Relaxed structures: amorphous Ge8S56Se36

A learned potential made each cell by melting and quenching, and DFT then relaxed it at 0 K.

A cell of the glass, with its volume free (Ge8S56Se36), relaxed in r2SCAN+rVV10:
100
Lattice="14.2511 0 0 0 14.2511 0 0 0 14.2511" pbc="T T T"
S 9.833 0.291 0.132
S 6.157 5.583 0.056
Se 5.016 0.92 0.186
S 1.156 3.293 0.369
S 0.018 5.128 0.484
S 5.935 13.158 1.014
S 12.135 2.881 1.365
S 8.909 3.849 1.43
S 13.833 10.077 1.384
S 2.909 11.124 1.44
S 13.154 13.878 1.42
Ge 11.301 0.841 1.766
Se 11.694 9.531 1.76
S 8.132 8.543 2.009
Se 2.156 13.165 1.994
S 10.783 4.226 2.145
Se 2.176 3.092 2.228
Se 5.643 5.514 2.191
Se 4.916 7.725 2.617
Se 11.869 7.478 2.861
Se 7.261 10.367 2.905
Se 9.015 11.905 2.964
Se 8.246 0.887 3.071
S 7.934 3.076 3.076
S 2.854 7.481 3.349
Se 0.443 2.162 3.722
S 10.341 0.729 3.784
S 4.995 0.659 3.96
Ge 3.377 13.331 4.023
Se 4.164 11.143 4.482
Se 10.654 11.15 4.484
S 7.935 6.344 4.65
S 12.332 8 4.962
S 0.062 8.432 4.955
Se 0.312 10.649 5.027
S 3.013 6.626 5.2
S 1.708 1.669 5.438
S 12.25 4.144 5.408
S 1.876 13.887 5.624
S 6.402 5.574 5.757
S 9.639 6.405 5.783
Ge 6.07 0.356 5.913
Se 0.096 4.72 5.886
S 6.808 12.498 6.163
S 7.661 1.87 6.293
S 7.234 9.07 6.435
S 3.614 8.067 6.532
S 4.934 11.735 6.481
Se 10.544 12.366 6.463
Ge 5.763 7.442 6.919
Se 1.346 10.736 7.118
Se 11.118 3.499 7.161
Ge 8.923 7.936 7.302
S 11.457 1.331 7.524
Se 14.219 6.344 7.591
S 4.813 0.803 7.704
S 4.139 4.249 7.805
S 9.448 11.088 7.909
S 10.527 9.354 8.062
Ge 6.593 2.051 8.272
S 14.013 11.446 8.55
S 2.657 3.164 8.689
S 0.389 0.535 8.803
S 8.179 6.538 8.908
S 5.803 4.022 8.98
S 13.998 4.994 9.317
Se 6.092 7.262 9.292
Se 12.606 1.206 9.393
Se 9.014 13.842 9.489
S 0.601 12.928 9.648
S 4.672 12.844 9.823
Se 8.18 1.711 10.032
Se 3.068 7.881 10.013
S 2.86 10.033 10.071
Se 1.722 4.503 10.191
Se 4.949 10.809 10.586
S 8.776 9.116 10.91
S 11.559 11.352 10.968
Se 10.81 5.338 11.067
S 8.016 12.699 11.146
Se 12.317 9.263 11.223
Se 3.73 14.216 11.251
Ge 9.463 11.094 11.737
Se 12.322 3.92 12.116
Se 0.157 9.615 12.206
S 3.519 7.783 12.306
Se 7.105 8.649 12.296
S 5.485 0.902 12.353
Se 9.21 5.645 12.74
S 13.93 5.372 12.787
S 11.302 0.128 12.958
Se 4.63 4.576 13.104
S 2.953 6.081 13.147
Se 3.619 11.185 13.653
S 5.832 11.853 13.807
Se 12.563 12.77 13.8
S 10.158 7.175 14.014
S 9.389 10.967 13.955
Ge 8.644 8.862 14.099
S 0.211 8.74 14.247

A cell of the glass, with its volume free (Ge8S56Se36), relaxed in r2SCAN+rVV10:
100
Lattice="14.206 0 0 0 14.206 0 0 0 14.206" pbc="T T T"
Se 6.245 5.055 0.169
S 6.873 2.939 0.411
S 10.196 0.581 0.716
S 10.763 11.599 0.691
S 9.201 13.021 0.668
S 1.113 1.813 0.931
S 12.434 8.008 1.366
Se 0.219 10.669 1.588
Se 2.515 11.022 1.843
S 0.869 5.284 2.042
S 8.847 8.6 1.955
S 2.856 4.946 2.195
S 14.188 8.478 2.24
Se 3.763 6.993 2.35
S 7.204 2.675 2.396
Se 13.164 13.591 2.615
S 10.168 1.163 2.724
S 9.221 2.966 2.694
Ge 0.805 0.807 2.94
Ge 10.789 8.056 2.961
Se 7.373 11.651 2.976
S 6.094 13.361 3.269
S 2.838 14.091 3.371
Se 5.806 9.894 3.633
Se 10.243 5.862 3.767
Ge 7.635 8.423 3.832
S 2.639 12.103 3.774
S 6.758 6.39 4.224
Se 13.48 12.022 4.392
S 0.383 2.404 4.48
Se 4.642 6.988 4.527
S 11.007 9.544 4.614
S 6.445 0.016 5.147
Se 0.541 5.76 5.478
Se 10.316 12.633 5.577
Se 9.14 8.96 5.671
Se 10.659 6.083 6.08
S 12.504 12.845 6.129
S 0.788 1.34 6.208
S 0.08 7.783 6.21
S 9.24 1.669 6.25
Se 1.935 8.924 6.299
S 11.762 4.197 6.487
Se 6.306 12.634 6.62
Se 2.865 1.664 6.655
Se 6.78 3.807 6.837
Se 3.986 12.364 7.036
S 9.488 13.982 7.05
Se 0.638 4.533 7.539
Se 10.352 3.001 7.654
S 6.083 8.749 7.673
Se 5.537 5.548 7.767
Se 2.781 3.829 7.879
Se 2.851 7.761 8.229
Se 6.006 2.085 8.259
Se 11.408 8.622 8.403
S 7.011 7.124 8.454
S 4.428 9.084 8.898
S 9.089 11.04 8.916
S 13.126 9.847 9.005
S 7.532 0.907 9.379
Ge 3.878 12.626 9.393
S 9.513 9.133 9.494
S 1.974 11.486 9.659
Se 11.783 0.492 9.806
S 3.621 0.541 10.07
S 9.908 5.99 10.271
S 5.753 11.762 10.262
S 13.816 0.277 10.378
S 14.1 8.908 10.546
S 9.223 12.139 10.657
Se 8.114 4.786 10.817
Se 2.915 5.225 10.876
S 0.346 2.256 11.013
S 7.692 1.41 11.352
Se 4.428 3.538 11.364
S 13.037 3.389 11.456
Se 11.232 11.582 11.46
S 9.596 2.197 11.662
S 10.755 0.545 11.834
Ge 1.8 11.457 11.882
Se 11.148 5.84 12.063
S 6.524 7.724 12.055
Ge 3.467 0.331 12.29
Se 14.01 10.208 12.341
Ge 5.276 11.604 12.452
S 3.31 6.613 12.608
Ge 7.769 6.026 12.827
Se 3.491 10.101 12.823
S 1.606 13.438 12.899
S 3.479 2.443 13.058
S 10.544 10.452 13.247
S 1.461 7.143 13.252
S 5.196 13.627 13.378
S 7.006 10.598 13.5
S 9.785 6.766 13.567
Se 12.383 3.042 13.777
S 6.186 8.768 13.812
Se 0.444 5.346 14.05
S 13.557 1.292 14.172

A cell of the glass, with its volume free (Ge8S56Se36), relaxed in r2SCAN+rVV10:
100
Lattice="14.3878 0 0 0 14.3878 0 0 0 14.3878" pbc="T T T"
Se 10.936 12.297 0.001
Se 10.865 5.141 0.082
S 9.079 7.859 0.387
S 11.842 1.927 0.641
S 6.985 2.618 0.652
S 7.226 13.485 0.85
Se 0.251 3.902 1.07
Se 9.447 11.111 1.391
S 13.681 2.011 1.619
Se 5.473 12.409 1.639
S 14.253 8.648 1.696
S 3.989 2.992 1.929
Se 3.15 0.958 2.035
Se 10.348 1.112 2.001
Se 13.094 6.863 2.278
S 5.963 2.79 2.425
S 0.134 5.277 2.827
S 7.199 8.349 3.095
Se 12.764 11.507 3.197
S 9.635 2.803 3.279
S 0.134 12.811 3.527
Se 5.023 13.193 3.789
Se 7.115 6.263 3.871
S 4.995 5.85 4.162
Se 10.393 8.607 4.209
S 11.024 12.404 4.182
Se 2.439 0.831 4.284
S 1.159 2.635 4.347
S 8.304 9.368 4.462
S 1.461 11.509 4.497
S 2.944 8.482 4.945
S 5.428 11.227 4.854
Se 8.356 0.105 5.136
Ge 10.06 1.788 5.242
S 2.384 4.013 5.161
S 12.211 1.043 5.288
Se 0.933 7.701 5.374
Se 4.298 7.034 5.92
S 10.562 7.147 5.886
Se 10.767 11.388 6.158
S 2.195 12.289 6.168
S 6.194 3.068 6.442
S 5.361 1.207 6.47
S 13.082 2.131 6.773
S 9.872 3.334 6.837
Se 5.42 11.787 6.952
Se 13.962 10.295 7.302
Ge 8.55 13.591 7.319
Se 1.961 3.889 7.357
S 11.52 8.083 7.405
S 0.623 8.313 7.448
S 7.522 11.624 7.62
Se 2.125 1.584 7.657
Se 6.97 6.935 7.72
S 10.689 12.999 7.67
Ge 7.962 2.757 7.84
S 0.96 11.848 7.869
S 4.237 1.084 8.157
Se 13.264 0.858 8.563
Se 9.952 9.165 8.604
Se 4.104 9.013 8.915
Se 7.873 0.714 9.006
Se 8.726 5.949 8.955
S 4.074 5.413 9.591
Ge 5.461 7.164 9.567
S 7.829 4.074 9.657
Se 11.396 1.213 9.927
S 1.498 3.232 10.432
S 2.487 8.682 10.421
Se 13.312 12.07 10.533
Se 10.287 8.25 10.763
S 2.739 13.864 10.931
S 11.285 4.385 11.143
S 2.166 10.508 11.231
S 12.285 2.644 11.38
Se 8.888 12.631 11.374
S 6.66 12.759 11.46
Ge 2.691 1.644 11.556
S 4.769 2.457 11.623
S 13.123 10.15 11.597
S 5.899 10.875 11.559
Ge 4.322 4.656 11.659
Se 6.294 7.487 11.777
S 11.111 9.945 11.93
S 0.893 4.391 11.977
Se 13.481 13.671 12.238
Se 9.639 4.33 12.621
S 6.181 5.44 12.61
Ge 1.414 13.675 12.749
S 2.592 5.14 12.994
S 9.725 13.673 13.142
Ge 3.017 10.498 13.317
S 1.686 1.379 13.519
S 5.279 10.474 13.488
Se 11.059 7.35 13.754
Se 6.335 0.753 14.056
S 0.591 8.344 14.166
S 2.624 8.521 14.333
S 8.512 9.703 14.29
S 1.969 12.192 14.347

A cell of the glass, with its volume free (Ge8S56Se36), relaxed in r2SCAN+rVV10:
100
Lattice="14.1429 0 0 0 14.1429 0 0 0 14.1429" pbc="T T T"
S 10.614 1.336 0.326
Se 2.3 1.935 0.393
S 7.722 13.66 0.439
Se 14.129 1.503 0.452
S 10.486 6.872 0.519
S 2.776 11.369 0.579
S 5.974 0.433 0.664
Se 12.549 6.576 1.188
S 1.574 7.255 1.194
S 7.942 4.728 1.54
S 6.236 3.618 1.618
Ge 7.07 6.857 1.608
S 11.143 10.279 1.611
S 9.448 11.384 1.638
Se 4.756 6.436 1.724
Se 9.087 0.941 1.927
Se 2.814 13.12 1.89
S 12.69 11.596 2.025
S 5.568 10.159 2.11
S 2.05 8.693 2.524
Ge 4.296 8.47 2.828
Se 2.197 4.309 3.199
S 1.011 13.226 3.174
S 8.107 7.715 3.411
S 10.932 1.643 3.469
S 0.249 3.173 3.633
Ge 7.186 9.753 3.617
Se 8.698 11.56 3.718
Se 4.283 1.264 4.003
S 13.068 8.561 3.953
Ge 13.162 10.802 4.071
S 1.106 11.631 4.471
Se 4.948 13.14 4.647
S 7.454 0.965 4.949
Se 2.41 5.833 4.942
S 5.974 2.337 4.98
S 4.691 8.172 5.048
S 10.69 0.711 5.209
Se 5.976 9.874 5.644
Se 0.103 2.861 5.738
S 12.094 5.644 5.679
Ge 11.914 7.887 5.749
Se 12.511 13.63 5.73
S 11.866 11.514 5.75
S 4.157 4.957 5.983
S 6.476 13.688 6.121
Se 1.458 0.914 6.22
S 9.746 8.474 6.176
Se 2.245 9.682 6.933
Se 3.355 3.581 7.487
S 13.126 8.439 7.53
S 11.362 5.271 7.567
S 9.96 9.513 7.912
Se 1.339 11.811 7.888
Se 7.992 4.172 8.128
Se 0.58 0.739 8.41
S 1.997 8.185 8.442
S 6.766 2.333 8.594
Se 4.939 11.245 8.648
S 9.29 0.245 8.657
S 6.957 5.983 8.814
Ge 12.07 7.028 8.862
S 5.122 8.982 9.041
S 3.531 5.02 9.211
S 6.85 11.93 9.238
Se 11.237 0.827 9.429
S 3.83 0.394 9.626
S 2.263 1.662 9.571
Se 10.031 8.071 9.593
S 12.665 11.166 9.706
S 0.578 11.178 9.823
S 7.857 1.202 9.864
S 3.389 8.634 9.965
S 13.532 6.532 10.484
S 9.753 11.864 10.506
S 7.471 6.36 10.751
Ge 11.96 13.052 10.759
Se 4.354 3.827 10.865
S 10.892 4.302 10.932
S 14.004 0.016 11.226
S 6.872 12.078 11.424
Se 4.028 14.117 11.835
Se 2.316 4.481 12.017
Ge 12.085 5.845 12.043
Se 5.607 6.356 12.025
Se 4.809 11.896 11.97
Se 9.23 3.805 12.312
Se 13.389 1.787 12.381
Se 10.02 11.243 12.565
S 9.598 1.66 12.747
S 10.869 7.609 12.773
Se 5.901 8.533 12.879
Se 1.43 11.624 13.002
S 11.719 12.556 13.007
Se 1.567 8.037 13.23
Se 14.134 9.756 13.278
Se 5.936 2.478 13.861
S 13.048 4.957 13.859
S 2.554 4.112 14.134
S 7.705 8.249 14.088

A cell of the glass, with its volume free (Ge8S56Se36), relaxed in r2SCAN+rVV10:
100
Lattice="14.2937 0 0 0 14.2937 0 0 0 14.2937" pbc="T T T"
S 11.372 0.184 0.122
Se 13.845 9.92 0.131
S 7.883 12.229 0.197
S 3.53 14.099 0.337
Se 5.929 11.47 0.809
Se 6.627 1.078 1.046
S 10.85 10.656 1.1
Se 0.208 3.256 1.164
S 8.61 2.019 1.434
Ge 8.003 6.308 1.393
S 2.419 11.288 1.512
S 1.972 13.271 1.519
Se 1.119 5.304 1.844
S 6.354 4.876 1.922
Se 13.644 6.821 2.027
S 9.989 5.549 2.158
Se 3.959 8.166 2.16
Se 11.592 13.935 2.258
S 7.628 8.292 2.375
Ge 7.76 3.421 2.955
Se 14.263 1.985 3.116
Ge 6.541 0.341 3.316
Se 11.939 1.691 3.345
Se 10.529 9.853 3.257
S 8.078 12.957 3.482
Ge 5.814 8.003 3.627
S 2.476 8.323 3.796
Se 13.889 10.576 3.762
S 9.251 4.762 3.917
S 4.639 13.648 4.014
S 11.801 11.292 4.226
S 3.409 0.871 4.565
S 6.817 2.196 4.558
S 13.067 4.821 4.836
Se 5.75 10.044 4.857
Se 5.667 6.177 5.123
S 12.685 7.736 5.055
Ge 3.444 9.746 5.297
S 8.128 12.499 5.442
Se 2.337 11.843 5.537
S 0.481 5.352 5.763
S 11.728 6.052 5.831
S 0.419 10.825 5.831
S 0.188 7.51 5.929
Se 9.934 13.716 6.152
Se 10.19 3.106 6.425
S 4.094 1.452 6.485
Se 8.599 7.512 6.875
S 6.075 7.295 7.14
S 3.029 8.482 7.134
S 8.418 4.111 7.337
S 4.171 14.144 7.653
S 11.372 8.986 7.899
S 10.336 12.597 7.965
S 7.713 0.887 8.206
S 8.985 5.89 8.21
Se 11.283 2.22 8.258
S 12.914 3.807 8.392
S 5.866 5.983 8.504
S 13.193 9.493 8.506
S 2.249 14.019 8.565
Se 0.404 2.687 8.714
S 3.703 9.463 8.77
Se 0.032 7.652 9.012
S 6.904 11.827 9.247
Ge 8.565 13.347 9.152
Se 1.909 10.516 9.629
Se 10.065 8.945 9.825
Se 2.692 12.643 10.202
Ge 7.385 1.349 10.387
Se 4.103 2.57 10.427
S 2.918 5.793 10.59
Se 7.773 3.615 10.98
Se 13.202 12.603 10.982
S 7.52 11.073 11.13
Se 5.251 0.642 11.153
Se 0.272 2.373 11.172
S 8.866 14.163 11.227
Se 11.953 4.806 11.314
S 0.138 7.735 11.288
S 6.971 9.203 11.261
S 11.412 9.652 11.34
S 12.427 2.659 11.401
Se 0.849 5.666 11.391
S 11.223 11.738 11.39
Se 4.382 6.006 12.242
Se 4.811 9.319 12.243
Ge 4.703 3.663 12.449
S 6.872 3.331 12.974
Se 4.779 11.459 13.004
S 14.003 12.925 13.041
S 2.61 1.191 13.447
S 11.493 5.035 13.542
S 8.294 6.581 13.49
Se 10.51 6.964 13.62
S 13.273 0.412 13.701
S 3.244 3.045 14.079
S 1.751 10.379 14.094
Se 9.119 10.393 14.152
S 13.616 7.751 14.285

A cell of the glass, with its volume free (Ge8S56Se36), relaxed in r2SCAN+rVV10:
100
Lattice="14.2838 0 0 0 14.2838 0 0 0 14.2838" pbc="T T T"
S 3.555 5.014 0.342
S 11.075 5.033 0.269
S 2.292 12.471 0.45
S 13.242 12.566 0.57
S 0.141 5.84 0.753
Se 11.99 8.821 0.964
Se 7.699 5.485 1.095
S 1.189 7.56 1.1
S 13.229 2.186 1.206
Se 6.712 7.568 1.298
Ge 12.376 6.514 1.393
Se 5.239 11.086 1.531
Se 1.736 10.759 1.834
Ge 8.88 1.787 1.921
S 6.661 2.031 2.045
Se 6.03 14.182 2.008
S 0.613 1.933 2.224
S 2.967 4.437 2.21
S 13.149 13.34 2.529
S 8.674 10.095 2.58
S 9.721 14.14 2.661
Ge 10.66 9.074 2.923
S 0.636 14.122 2.935
Se 3.588 11.436 3.125
S 3.801 7.376 3.247
S 7.413 8.589 3.153
S 9.532 3.484 3.257
Se 1.611 7.598 3.296
S 4.212 5.365 3.543
S 12.276 6.264 3.622
Se 10.157 6.918 3.772
Se 11.362 2.748 4.276
Se 5.619 13.817 4.297
S 11.858 10.363 4.351
Ge 10.395 0.605 4.667
S 7.45 13.062 5.228
S 7.417 5.472 5.435
Se 12.247 13.647 5.607
S 13.465 1.19 5.876
Se 3.553 9.297 6.02
Se 8.502 0.485 6.144
S 2.357 1.776 6.07
Se 1.486 12.139 6.122
S 7.62 9.883 6.192
Se 11.113 9.599 6.274
Se 4.478 2.415 6.425
S 7.616 3.706 6.443
S 2.142 7.547 6.445
S 6.177 6.742 6.474
Se 0.161 8.432 6.489
S 9.31 10.764 6.858
Ge 2.308 14.11 7.213
S 9.47 3.545 7.325
S 2.807 10.789 7.39
Se 7.352 8.153 7.647
Se 12.786 2.147 7.746
S 4.392 13.625 7.899
Se 4.764 1.441 8.534
S 10.955 13.323 8.74
Se 14.169 8.741 8.809
S 0.916 0.062 9.031
S 0.341 1.988 9.029
S 0.043 5.346 8.995
Se 12.015 11.409 9.042
Se 3.446 4.973 9.097
S 7.641 12.996 9.063
S 13.051 6.899 9.337
S 9.178 3.468 9.385
Se 4.125 8.616 9.507
S 7.053 11.121 9.658
Se 10.032 8.556 9.94
S 9.374 13.54 10.019
Se 10.35 5.016 10.357
S 4.911 4.089 10.478
S 8.912 6.742 10.47
S 5.892 7.643 10.487
Ge 1.67 5.479 10.585
S 12.825 12.17 11.045
Se 1.904 11.119 11.137
Ge 2.887 8.998 11.481
S 6.339 11.47 11.546
S 3.826 0.749 11.758
S 7.14 0.988 11.832
S 1.535 3.672 11.941
Se 13.957 10.603 11.942
Ge 3.637 2.991 12.013
Se 1.217 7.35 11.966
Se 10.813 9.079 12.119
Se 5.081 6.74 12.316
Se 8.07 2.748 12.805
Se 9.691 11.02 12.766
S 5.483 0.432 12.925
Se 7.473 10.216 12.98
Se 4.376 8.769 13.342
S 13.507 1.295 13.582
S 12.264 13.982 13.748
S 4.723 3.449 13.935
S 9.358 5.883 13.914
S 3.954 11.752 13.942
S 9.62 1.815 14.052
